Relaxed structures from a DFT study of an adlayer of Cp on Si-terminated TaSi2(10-12)

They can include metastable forms and reference structures, such as a clean host or a free molecule. Learned potentials proposed many of the starting structures, and made any amorphous part.

A slab (C25H25Si60Ta27), relaxed in rev-vdW-DF2 with the first 45 atoms held:
137
Lattice="14.3049 0 0 -4.6427 10.6756 0 0 0 25" pbc="T T F"
Si 10.787 1.638 6
Si 6.519 2.264 6.038
Si -0.298 5.197 6
Si 9.74 5.822 6.038
Si 2.923 8.755 6
Si -1.344 9.381 6.038
Si 13.721 0.529 6.488
Si 2.636 4.087 6.488
Si 5.857 7.646 6.488
Ta 8.317 0.564 6.88
Si 4.068 1.101 6.86
Ta 11.538 4.123 6.88
Si 7.289 4.66 6.86
Ta 0.454 7.681 6.88
Si 10.509 8.218 6.86
Ta 0.257 3.004 7.31
Ta 3.478 6.563 7.31
Ta 6.698 10.121 7.31
Ta 1.67 0.107 7.74
Ta 4.891 3.665 7.74
Ta 8.112 7.224 7.74
Si 9.069 3.049 7.759
Si -2.015 6.607 7.759
Si 1.205 10.166 7.759
Si 12.182 1.921 8.132
Si 1.098 5.48 8.132
Si 4.319 9.038 8.132
Si 6.761 2.045 8.581
Si 2.493 2.671 8.62
Si 9.981 5.604 8.581
Si 5.714 6.229 8.62
Si -1.103 9.162 8.581
Si 8.935 9.788 8.62
Si 9.695 0.936 9.069
Si -1.389 4.494 9.069
Si 1.831 8.053 9.069
Si 0.042 1.508 9.442
Si 3.263 5.067 9.442
Si 6.483 8.625 9.442
Ta 4.291 0.971 9.461
Ta 7.512 4.53 9.461
Ta 10.733 8.088 9.461
Ta 10.536 3.411 9.891
Ta -0.548 6.97 9.891
Ta 2.672 10.528 9.891
Ta 11.956 0.498 10.277
Si 5.054 3.449 10.306
Ta 0.876 4.078 10.297
Si 8.274 7.008 10.307
Ta 4.101 7.624 10.297
Si -2.808 10.564 10.302
Si 8.169 2.334 10.667
Si 11.396 5.871 10.673
Si 0.305 9.448 10.663
Si 12.784 3.065 11.142
Si 1.713 6.632 11.117
Si 4.929 10.184 11.119
Si 2.686 2.442 11.298
Si 5.909 6.002 11.329
Si 9.131 9.563 11.305
Si 8.855 4.925 11.746
Si 5.637 1.36 11.756
Si -2.233 8.477 11.774
Ta 0.285 1.435 12.02
Ta 3.507 4.989 12.018
Ta 6.727 8.55 12.019
Si 10.428 1.848 12.157
Si -0.667 5.398 12.196
Si 2.547 8.94 12.159
Ta 3.366 0.184 12.408
Ta 6.583 3.727 12.414
Ta 9.797 7.302 12.418
Ta 7.953 0.876 12.718
Ta 0.093 7.989 12.712
Ta 11.144 4.431 12.771
Si 12.196 0.302 12.915
Si 1.148 3.895 12.931
Si 4.349 7.465 12.94
Si 4.178 2.817 13.228
Si 7.423 6.392 13.242
Si -3.674 9.958 13.226
Si 12.879 2.741 13.579
Si 8.905 3.167 13.641
Si -2.207 6.745 13.629
Si 1.049 10.269 13.608
Si 1.839 6.308 13.704
Si 5.097 9.921 13.712
C 3.924 0.48 14.7
H 6.192 3.475 14.746
C 7.12 4.093 14.693
C 10.261 7.688 14.723
H -1.614 10.543 14.924
C 3.821 1.969 14.981
C 7.009 5.569 14.998
H 9.375 7.107 15.041
C 10.185 9.188 14.974
H 2.797 2.312 15.208
H 5.969 5.907 15.163
H 9.16 9.553 15.153
C 8.247 3.567 15.521
C -2.803 7.222 15.476
C 0.498 10.663 15.469
H 10.333 1.495 15.735
C 1.992 6.24 15.691
C 5.289 9.92 15.703
H -0.278 6.299 15.901
H 2.251 7.294 15.888
C 10.669 0.494 16.003
C 4.834 2.227 16.041
H 8.165 2.565 15.959
H 11.448 6.239 15.967
H 0.426 9.686 15.968
H 4.224 9.891 15.991
H 4.002 5.279 16.114
C 0.651 5.778 16.124
C 7.957 5.793 16.121
C -3.145 9.452 16.064
C 2.92 5.227 16.222
C 5.579 1.122 16.29
H 5.862 7.797 16.254
C -2.392 8.352 16.319
C 6.137 8.848 16.255
C 8.669 4.667 16.385
H 4.96 3.188 16.541
C 11.855 0.166 16.602
H -3.048 10.415 16.572
H 8.056 6.737 16.654
C 2.194 4.244 16.838
C 0.788 4.577 16.762
C 7.276 9.406 16.77
H 12.638 0.868 16.893
H 6.383 1.058 17.025
H -0.025 3.96 17.143
H -1.6 8.289 17.067
H 9.433 4.569 17.157
H 8.108 8.875 17.233
H 2.595 3.349 17.312

A slab (C25H25Si60Ta27), relaxed in rev-vdW-DF2 with the first 45 atoms held:
137
Lattice="14.3049 0 0 -4.6427 10.6756 0 0 0 25" pbc="T T F"
Si 10.787 1.638 6
Si 6.519 2.264 6.038
Si -0.298 5.197 6
Si 9.74 5.822 6.038
Si 2.923 8.755 6
Si -1.344 9.381 6.038
Si 13.721 0.529 6.488
Si 2.636 4.087 6.488
Si 5.857 7.646 6.488
Ta 8.317 0.564 6.88
Si 4.068 1.101 6.86
Ta 11.538 4.123 6.88
Si 7.289 4.66 6.86
Ta 0.454 7.681 6.88
Si 10.509 8.218 6.86
Ta 0.257 3.004 7.31
Ta 3.478 6.563 7.31
Ta 6.698 10.121 7.31
Ta 1.67 0.107 7.74
Ta 4.891 3.665 7.74
Ta 8.112 7.224 7.74
Si 9.069 3.049 7.759
Si -2.015 6.607 7.759
Si 1.205 10.166 7.759
Si 12.182 1.921 8.132
Si 1.098 5.48 8.132
Si 4.319 9.038 8.132
Si 6.761 2.045 8.581
Si 2.493 2.671 8.62
Si 9.981 5.604 8.581
Si 5.714 6.229 8.62
Si -1.103 9.162 8.581
Si 8.935 9.788 8.62
Si 9.695 0.936 9.069
Si -1.389 4.494 9.069
Si 1.831 8.053 9.069
Si 0.042 1.508 9.442
Si 3.263 5.067 9.442
Si 6.483 8.625 9.442
Ta 4.291 0.971 9.461
Ta 7.512 4.53 9.461
Ta 10.733 8.088 9.461
Ta 10.536 3.411 9.891
Ta -0.548 6.97 9.891
Ta 2.672 10.528 9.891
Ta 11.942 0.511 10.277
Si 5.068 3.477 10.339
Ta 0.868 4.083 10.302
Si 8.259 7.012 10.289
Ta 4.085 7.654 10.313
Si -2.819 10.581 10.296
Si 8.178 2.325 10.721
Si 11.413 5.868 10.679
Si 0.324 9.436 10.681
Si 12.777 3.075 11.156
Si 1.699 6.69 11.159
Si 4.926 10.257 11.168
Si 2.701 2.461 11.275
Si 5.9 6.016 11.313
Si 9.127 9.591 11.279
Si 5.695 1.384 11.692
Si 8.874 4.92 11.698
Si -2.208 8.487 11.717
Ta 0.283 1.404 12.006
Ta 3.471 4.958 11.996
Ta 6.731 8.553 11.967
Si 10.421 1.899 12.157
Si -0.659 5.452 12.204
Si 2.508 9.021 12.201
Ta 3.338 0.216 12.308
Ta 9.775 7.341 12.297
Ta 6.527 3.806 12.483
Ta 11.14 4.447 12.831
Si 12.225 0.259 12.914
Ta 7.943 0.904 12.927
Si 1.123 3.724 12.916
Si 4.268 7.319 12.911
Ta 0.031 8.038 12.889
Si 7.476 6.386 13.217
Si 4.161 2.712 13.306
Si -3.674 9.866 13.267
Si 8.897 3.318 13.516
Si -2.267 6.798 13.473
Si 0.965 10.47 13.485
Si 12.783 2.628 13.567
Si 1.605 5.984 13.555
Si 4.902 9.529 13.569
H 4.997 5.217 14.69
H 2.578 1.856 14.879
C 6.036 5.103 14.978
H 9.997 1.465 15.072
C 3.537 2.337 15.172
C 6.974 6.233 15.167
C 0.899 7.761 15.2
H 8.088 9.034 15.154
C -3.992 9.447 15.222
C 9.314 0.635 15.255
H -3.627 8.414 15.329
H 1.513 8.652 15.302
H 6.582 7.229 15.403
C 6.622 3.967 15.521
C 1.49 6.398 15.46
C -0.479 7.695 15.528
C 8.884 9.675 15.524
C 5.141 9.914 15.504
H 6.132 2.999 15.593
C 7.999 0.727 15.741
H 2.696 4.377 15.668
H -1.117 8.566 15.673
H 4.677 0.459 15.804
H 7.41 1.635 15.806
H 6.186 9.739 15.773
C 8.078 5.685 15.941
H 2.476 6.377 15.944
C 3.26 3.523 16.022
C -3.287 10.496 15.988
H -2.206 10.593 16.049
C 4.323 1.453 16.075
C 7.88 4.334 16.114
C 0.385 5.627 16.062
C -0.753 6.378 16.077
C 13.414 0.127 16.294
H 8.952 6.256 16.253
C 4.07 9.289 16.275
H 0.462 4.583 16.364
H -1.733 6.037 16.413
C 3.02 10.164 16.389
C 0.433 0.641 16.573
H 12.485 0.576 16.647
H 8.563 3.651 16.619
H 4.1 8.262 16.639
H 2.069 9.967 16.885
H 0.653 1.534 17.159
C 4.464 2.055 17.291
C 3.804 3.346 17.257
H 3.769 4.054 18.085
H 4.983 1.638 18.154

A slab (C25H25Si60Ta27), relaxed in rev-vdW-DF2 with the first 45 atoms held:
137
Lattice="14.3049 0 0 -4.6427 10.6756 0 0 0 25" pbc="T T F"
Si 10.787 1.638 6
Si 6.519 2.264 6.038
Si -0.298 5.197 6
Si 9.74 5.822 6.038
Si 2.923 8.755 6
Si -1.344 9.381 6.038
Si 13.721 0.529 6.488
Si 2.636 4.087 6.488
Si 5.857 7.646 6.488
Ta 8.317 0.564 6.88
Si 4.068 1.101 6.86
Ta 11.538 4.123 6.88
Si 7.289 4.66 6.86
Ta 0.454 7.681 6.88
Si 10.509 8.218 6.86
Ta 0.257 3.004 7.31
Ta 3.478 6.563 7.31
Ta 6.698 10.121 7.31
Ta 1.67 0.107 7.74
Ta 4.891 3.665 7.74
Ta 8.112 7.224 7.74
Si 9.069 3.049 7.759
Si -2.015 6.607 7.759
Si 1.205 10.166 7.759
Si 12.182 1.921 8.132
Si 1.098 5.48 8.132
Si 4.319 9.038 8.132
Si 6.761 2.045 8.581
Si 2.493 2.671 8.62
Si 9.981 5.604 8.581
Si 5.714 6.229 8.62
Si -1.103 9.162 8.581
Si 8.935 9.788 8.62
Si 9.695 0.936 9.069
Si -1.389 4.494 9.069
Si 1.831 8.053 9.069
Si 0.042 1.508 9.442
Si 3.263 5.067 9.442
Si 6.483 8.625 9.442
Ta 4.291 0.971 9.461
Ta 7.512 4.53 9.461
Ta 10.733 8.088 9.461
Ta 10.536 3.411 9.891
Ta -0.548 6.97 9.891
Ta 2.672 10.528 9.891
Ta 11.938 0.51 10.274
Si 5.052 3.455 10.315
Ta 0.867 4.079 10.298
Si 8.272 7.007 10.291
Ta 4.082 7.646 10.314
Si -2.816 10.586 10.301
Si 8.179 2.311 10.713
Si 11.42 5.863 10.678
Si 0.323 9.445 10.677
Si 12.778 3.069 11.155
Si 1.697 6.674 11.163
Si 4.924 10.237 11.154
Si 2.699 2.469 11.291
Si 5.913 6.004 11.263
Si 9.125 9.593 11.276
Si 5.69 1.381 11.695
Si -2.207 8.482 11.727
Si 8.847 4.926 11.767
Ta 0.283 1.408 12.008
Ta 3.499 4.955 12.004
Ta 6.735 8.555 11.967
Si 10.416 1.896 12.178
Si -0.667 5.451 12.193
Si 2.508 8.998 12.212
Ta 3.339 0.22 12.324
Ta 9.776 7.345 12.323
Ta 6.535 3.787 12.45
Ta 11.152 4.454 12.787
Si 12.21 0.27 12.903
Ta 7.945 0.878 12.891
Si 1.131 3.732 12.913
Si 4.311 7.295 12.915
Ta 0.041 8.038 12.877
Si 7.42 6.419 13.186
Si 4.17 2.732 13.335
Si -3.69 9.876 13.271
Si -2.262 6.771 13.519
Si 0.956 10.47 13.502
Si 12.78 2.632 13.572
Si 8.83 3.269 13.627
Si 1.6 5.982 13.592
Si 4.894 9.518 13.568
C 7.162 4.163 14.817
C 7.016 5.671 14.95
H 2.606 2.289 15.135
C 0.425 7.644 15.071
H 9.862 1.382 15.162
H 6.317 3.549 15.157
H 5.996 6.002 15.21
C -1.052 7.307 15.18
C -3.992 9.509 15.236
C 9.176 0.543 15.264
C 3.646 2.646 15.263
H 8.055 9.411 15.294
C 1.204 6.372 15.441
H 10.522 8.437 15.359
C 8.488 3.828 15.493
H 3.276 4.871 15.548
C 5.025 9.826 15.508
H 0.719 8.537 15.625
C 8.952 9.946 15.596
C 7.823 0.594 15.659
H 7.197 1.479 15.732
H -1.662 8.088 15.652
C -1.071 5.953 15.824
C 3.752 3.971 15.925
C 8.119 6.101 15.851
H 6.05 9.673 15.858
H -2.016 10.436 15.891
C -3.103 10.476 15.921
H 4.607 0.696 15.951
C 0.173 5.439 15.954
C 4.474 1.763 16.122
H 8.552 2.932 16.122
C 8.956 5.072 16.114
H -1.994 5.439 16.096
H 2.08 6.528 16.087
H 8.263 7.134 16.174
C 3.913 9.153 16.179
C 2.837 9.996 16.242
C 13.679 0.424 16.331
H 0.399 4.441 16.335
C 0.769 0.757 16.523
H 3.943 8.115 16.511
H 12.838 1.003 16.715
H 9.859 5.132 16.724
H 1.861 9.76 16.662
C 4.563 3.87 17.017
H 1.14 1.63 17.06
C 5.008 2.494 17.143
H 4.856 4.685 17.68
H 5.666 2.118 17.927

A slab (C25H25Si60Ta27), relaxed in rev-vdW-DF2 with the first 45 atoms held:
137
Lattice="14.3049 0 0 -4.6427 10.6756 0 0 0 25" pbc="T T F"
Si 10.787 1.638 6
Si 6.519 2.264 6.038
Si -0.298 5.197 6
Si 9.74 5.822 6.038
Si 2.923 8.755 6
Si -1.344 9.381 6.038
Si 13.721 0.529 6.488
Si 2.636 4.087 6.488
Si 5.857 7.646 6.488
Ta 8.317 0.564 6.88
Si 4.068 1.101 6.86
Ta 11.538 4.123 6.88
Si 7.289 4.66 6.86
Ta 0.454 7.681 6.88
Si 10.509 8.218 6.86
Ta 0.257 3.004 7.31
Ta 3.478 6.563 7.31
Ta 6.698 10.121 7.31
Ta 1.67 0.107 7.74
Ta 4.891 3.665 7.74
Ta 8.112 7.224 7.74
Si 9.069 3.049 7.759
Si -2.015 6.607 7.759
Si 1.205 10.166 7.759
Si 12.182 1.921 8.132
Si 1.098 5.48 8.132
Si 4.319 9.038 8.132
Si 6.761 2.045 8.581
Si 2.493 2.671 8.62
Si 9.981 5.604 8.581
Si 5.714 6.229 8.62
Si -1.103 9.162 8.581
Si 8.935 9.788 8.62
Si 9.695 0.936 9.069
Si -1.389 4.494 9.069
Si 1.831 8.053 9.069
Si 0.042 1.508 9.442
Si 3.263 5.067 9.442
Si 6.483 8.625 9.442
Ta 4.291 0.971 9.461
Ta 7.512 4.53 9.461
Ta 10.733 8.088 9.461
Ta 10.536 3.411 9.891
Ta -0.548 6.97 9.891
Ta 2.672 10.528 9.891
Ta 11.938 0.51 10.275
Si 5.051 3.455 10.316
Ta 0.867 4.079 10.298
Si 8.271 7.006 10.291
Ta 4.082 7.646 10.314
Si -2.817 10.586 10.3
Si 8.179 2.311 10.714
Si 11.42 5.863 10.678
Si 0.323 9.445 10.676
Si 12.777 3.069 11.155
Si 1.698 6.675 11.164
Si 4.924 10.237 11.153
Si 2.698 2.468 11.291
Si 5.914 6.003 11.265
Si 9.125 9.592 11.277
Si 5.69 1.381 11.694
Si -2.205 8.48 11.723
Si 8.845 4.925 11.768
Ta 0.282 1.409 12.009
Ta 3.499 4.954 12.005
Ta 6.734 8.554 11.966
Si 10.417 1.895 12.18
Si -0.669 5.454 12.195
Si 2.508 8.999 12.213
Ta 3.339 0.218 12.323
Ta 9.776 7.344 12.323
Ta 6.534 3.786 12.453
Ta 11.152 4.456 12.788
Si 12.215 0.268 12.907
Ta 7.945 0.878 12.891
Si 1.128 3.733 12.912
Si 4.312 7.297 12.915
Ta 0.04 8.039 12.876
Si 7.421 6.419 13.189
Si 4.163 2.731 13.339
Si -3.697 9.876 13.273
Si -2.266 6.777 13.522
Si 0.954 10.473 13.502
Si 12.783 2.637 13.571
Si 8.829 3.267 13.627
Si 1.597 5.98 13.593
Si 4.898 9.521 13.568
C 7.158 4.159 14.815
C 7.016 5.668 14.953
H 2.582 2.318 15.136
C 0.427 7.65 15.069
H 9.856 1.384 15.164
H 6.312 3.548 15.16
H 5.996 6 15.213
C -1.052 7.321 15.18
H 8.021 9.239 15.221
C -4.042 9.546 15.239
C 9.174 0.543 15.266
C 3.631 2.649 15.266
C 1.2 6.375 15.44
H 10.563 8.501 15.396
C 8.484 3.82 15.491
C 5.027 9.828 15.508
C 8.853 9.858 15.546
H 3.312 4.881 15.565
H -1.658 8.109 15.647
H 0.725 8.543 15.621
C 7.821 0.589 15.662
H 7.191 1.472 15.735
C -1.077 5.97 15.829
H 4.547 0.673 15.942
C 3.766 3.967 15.937
C 8.117 6.092 15.859
H 6.053 9.677 15.856
C -3.274 10.6 15.941
C 0.164 5.449 15.956
H -2.188 10.657 15.955
C 4.438 1.742 16.12
H 8.544 2.922 16.119
C 8.952 5.06 16.119
H -2.002 5.46 16.104
H 2.077 6.529 16.085
H 8.262 7.122 16.19
C 3.918 9.15 16.18
C 2.839 9.991 16.245
C 13.446 0.345 16.271
H 0.387 4.451 16.339
C 0.493 0.811 16.502
H 3.952 8.113 16.513
H 12.543 0.847 16.619
H 9.853 5.116 16.732
H 1.865 9.752 16.668
H 0.762 1.72 17.041
C 4.576 3.841 17.027
C 4.99 2.455 17.144
H 4.888 4.645 17.694
H 5.639 2.059 17.926

A slab (C30H30Si60Ta27), relaxed in rev-vdW-DF2 with the first 45 atoms held:
147
Lattice="14.3049 0 0 -4.6427 10.6756 0 0 0 25" pbc="T T F"
Si 10.787 1.638 6
Si 6.519 2.264 6.038
Si -0.298 5.197 6
Si 9.74 5.822 6.038
Si 2.923 8.755 6
Si -1.344 9.381 6.038
Si 13.721 0.529 6.488
Si 2.636 4.087 6.488
Si 5.857 7.646 6.488
Ta 8.317 0.564 6.88
Si 4.068 1.101 6.86
Ta 11.538 4.123 6.88
Si 7.289 4.66 6.86
Ta 0.454 7.681 6.88
Si 10.509 8.218 6.86
Ta 0.257 3.004 7.31
Ta 3.478 6.563 7.31
Ta 6.698 10.121 7.31
Ta 1.67 0.107 7.74
Ta 4.891 3.665 7.74
Ta 8.112 7.224 7.74
Si 9.069 3.049 7.759
Si -2.015 6.607 7.759
Si 1.205 10.166 7.759
Si 12.182 1.921 8.132
Si 1.098 5.48 8.132
Si 4.319 9.038 8.132
Si 6.761 2.045 8.581
Si 2.493 2.671 8.62
Si 9.981 5.604 8.581
Si 5.714 6.229 8.62
Si -1.103 9.162 8.581
Si 8.935 9.788 8.62
Si 9.695 0.936 9.069
Si -1.389 4.494 9.069
Si 1.831 8.053 9.069
Si 0.042 1.508 9.442
Si 3.263 5.067 9.442
Si 6.483 8.625 9.442
Ta 4.291 0.971 9.461
Ta 7.512 4.53 9.461
Ta 10.733 8.088 9.461
Ta 10.536 3.411 9.891
Ta -0.548 6.97 9.891
Ta 2.672 10.528 9.891
Ta 11.962 0.511 10.295
Si 5.052 3.447 10.305
Ta 0.877 4.07 10.295
Si 8.273 7.006 10.304
Ta 4.098 7.628 10.295
Si -2.812 10.565 10.305
Si 8.167 2.332 10.668
Si 11.387 5.89 10.668
Si 0.303 9.449 10.668
Si 12.796 3.073 11.123
Si 1.712 6.631 11.123
Si 4.933 10.19 11.123
Si 2.692 2.452 11.316
Si 5.913 6.01 11.316
Si 9.134 9.569 11.316
Si 5.631 1.367 11.773
Si 8.852 4.925 11.773
Si -2.232 8.484 11.772
Ta 0.293 1.434 12.016
Ta 3.514 4.993 12.016
Ta 6.735 8.552 12.016
Si 10.41 1.817 12.173
Si -0.674 5.375 12.173
Si 2.547 8.934 12.173
Ta 3.357 0.187 12.408
Ta 6.578 3.745 12.408
Ta 9.799 7.304 12.408
Ta 7.953 0.862 12.716
Ta 11.173 4.421 12.716
Ta 0.089 7.979 12.716
Si 12.22 0.326 12.932
Si 1.137 3.884 12.932
Si 4.357 7.442 12.932
Si 4.19 2.828 13.246
Si 7.411 6.388 13.246
Si -3.673 9.946 13.246
Si 8.896 3.152 13.61
Si -2.188 6.711 13.609
Si 1.033 10.269 13.609
Si 12.903 2.726 13.707
Si 1.819 6.284 13.707
Si 5.04 9.843 13.708
C 3.875 0.508 14.706
C 7.095 4.068 14.706
C 10.316 7.625 14.705
C 3.8 2.001 14.998
H 6.201 3.475 14.979
C 7.021 5.561 14.998
H 9.423 7.032 14.978
C 10.241 9.119 14.998
H -1.661 10.59 14.98
H 2.783 2.372 15.216
H 6.005 5.933 15.216
H 9.224 9.49 15.215
C 5.1 0.001 15.462
C 8.319 3.56 15.462
C -2.765 7.119 15.462
C -1.046 2.745 15.645
C 2.173 6.301 15.645
C 5.39 9.861 15.647
H 10.489 0.192 15.704
H -0.583 3.748 15.7
H 2.633 7.306 15.703
H 0.825 1.483 15.812
H 4.048 5.046 15.81
H 7.271 8.613 15.813
H 8.239 2.573 15.941
H 11.461 6.131 15.941
H 0.378 9.689 15.941
C -0.199 1.646 16.143
C 4.789 2.225 16.089
C 3.024 5.205 16.142
C 8.01 5.785 16.089
C 6.246 8.768 16.145
C -3.075 9.342 16.089
C 5.523 1.111 16.324
H 11.125 3.25 16.261
C 8.743 4.67 16.325
H 0.037 6.797 16.262
C -2.341 8.229 16.324
H 3.251 10.347 16.262
C 11.985 2.595 16.387
C 0.899 6.145 16.387
C 4.117 9.7 16.388
H 4.897 3.163 16.635
H 8.119 6.723 16.634
H -2.967 10.28 16.635
C 13.387 0.903 17.037
C 2.308 4.457 17.035
C 5.533 8.019 17.039
H 6.299 1.026 17.087
H 9.518 4.584 17.088
H -1.566 8.143 17.088
C 12.072 1.495 17.192
C 0.991 5.044 17.19
C 4.213 8.601 17.193
H 13.726 0.006 17.556
H 2.65 3.561 17.552
H 5.879 7.125 17.558
H 11.288 1.105 17.84
H 0.208 4.65 17.837
H 3.432 8.204 17.841

A slab (C30H30Si60Ta27), relaxed in rev-vdW-DF2 with the first 45 atoms held:
147
Lattice="14.3049 0 0 -4.6427 10.6756 0 0 0 25" pbc="T T F"
Si 10.787 1.638 6
Si 6.519 2.264 6.038
Si -0.298 5.197 6
Si 9.74 5.822 6.038
Si 2.923 8.755 6
Si -1.344 9.381 6.038
Si 13.721 0.529 6.488
Si 2.636 4.087 6.488
Si 5.857 7.646 6.488
Ta 8.317 0.564 6.88
Si 4.068 1.101 6.86
Ta 11.538 4.123 6.88
Si 7.289 4.66 6.86
Ta 0.454 7.681 6.88
Si 10.509 8.218 6.86
Ta 0.257 3.004 7.31
Ta 3.478 6.563 7.31
Ta 6.698 10.121 7.31
Ta 1.67 0.107 7.74
Ta 4.891 3.665 7.74
Ta 8.112 7.224 7.74
Si 9.069 3.049 7.759
Si -2.015 6.607 7.759
Si 1.205 10.166 7.759
Si 12.182 1.921 8.132
Si 1.098 5.48 8.132
Si 4.319 9.038 8.132
Si 6.761 2.045 8.581
Si 2.493 2.671 8.62
Si 9.981 5.604 8.581
Si 5.714 6.229 8.62
Si -1.103 9.162 8.581
Si 8.935 9.788 8.62
Si 9.695 0.936 9.069
Si -1.389 4.494 9.069
Si 1.831 8.053 9.069
Si 0.042 1.508 9.442
Si 3.263 5.067 9.442
Si 6.483 8.625 9.442
Ta 4.291 0.971 9.461
Ta 7.512 4.53 9.461
Ta 10.733 8.088 9.461
Ta 10.536 3.411 9.891
Ta -0.548 6.97 9.891
Ta 2.672 10.528 9.891
Ta 11.957 0.517 10.289
Si 5.075 3.467 10.334
Ta 0.869 4.077 10.28
Si 8.264 7.006 10.312
Ta 4.088 7.635 10.303
Si -2.804 10.558 10.316
Si 8.173 2.329 10.678
Si 11.394 5.884 10.674
Si 0.324 9.42 10.694
Si 12.79 3.094 11.129
Si 1.675 6.652 11.135
Si 4.912 10.203 11.147
Si 2.669 2.457 11.291
Si 5.899 5.997 11.337
Si 9.136 9.573 11.323
Si 5.677 1.359 11.721
Si 8.847 4.899 11.782
Si -2.23 8.452 11.844
Ta 0.273 1.437 12.001
Ta 3.479 4.968 11.973
Ta 6.708 8.536 12.008
Si 10.399 1.873 12.13
Si -0.695 5.499 12.229
Si 2.535 9.003 12.22
Ta 3.375 0.2 12.349
Ta 9.761 7.31 12.419
Ta 6.554 3.746 12.471
Ta 11.164 4.437 12.746
Ta 7.96 0.907 12.787
Si 12.189 0.361 12.9
Si 1.045 3.921 12.889
Si 4.356 7.505 12.919
Ta 0.099 8.019 12.905
Si 4.113 2.745 13.244
Si -3.625 9.967 13.248
Si 7.446 6.35 13.276
Si 9.001 3.203 13.596
Si 1.998 6.323 13.597
Si 1.095 10.434 13.581
Si 12.937 2.785 13.716
Si -2.276 6.773 13.68
Si 5.223 10.061 13.767
H 5.041 4.899 14.566
C 9.952 7.737 14.711
H 2.284 2.643 14.77
H 3.084 0.132 14.932
C 6.081 4.776 14.851
C 10.107 9.247 14.967
C 3.325 2.402 15.063
H 9.138 9.762 15.1
C 6.936 5.943 15.194
H 9.052 7.388 15.235
H 6.269 2.622 15.362
C 6.671 3.631 15.391
H -0.515 6.251 15.371
C 0.386 6.861 15.383
C 11.199 7.136 15.421
C 3.491 0.991 15.478
H 6.434 6.862 15.52
C 1.73 6.265 15.581
C 0.481 8.237 15.644
H 12.353 1.52 15.693
C 12.976 2.43 15.664
H 4.72 8.786 15.737
H -0.371 8.91 15.711
C 5.381 9.668 15.708
H 11.029 6.132 15.841
H 0.725 1.491 15.903
H 1.814 5.234 15.934
H 7.42 8.656 15.871
C 7.845 4.023 16.121
C 7.976 5.389 16.058
C 2.544 7.348 16.118
C 1.819 8.515 16.113
C 0.036 2.278 16.202
C 3.794 3.171 16.238
C -3.304 9.344 16.155
C 6.751 9.438 16.222
H 11.397 3.95 16.266
H 3.784 4.255 16.318
H 8.54 0.589 16.381
C 12.417 3.59 16.398
H 3.589 7.233 16.408
C -2.697 8.162 16.403
H 2.189 9.501 16.388
C 9.528 0.146 16.505
H 8.752 5.969 16.555
C 4.071 0.946 16.718
H 8.5 3.34 16.661
H -3.157 10.255 16.737
C 0.274 3.281 17.099
C 4.241 2.301 17.192
C -0.923 4.098 17.219
H -2.003 7.973 17.224
C 7.034 10.377 17.171
H 4.317 0.049 17.286
C 10.517 0.561 17.345
H 1.203 3.44 17.646
H 7.979 10.485 17.704
H -1.022 4.968 17.869
H 10.471 1.407 18.03
H 4.648 2.574 18.166
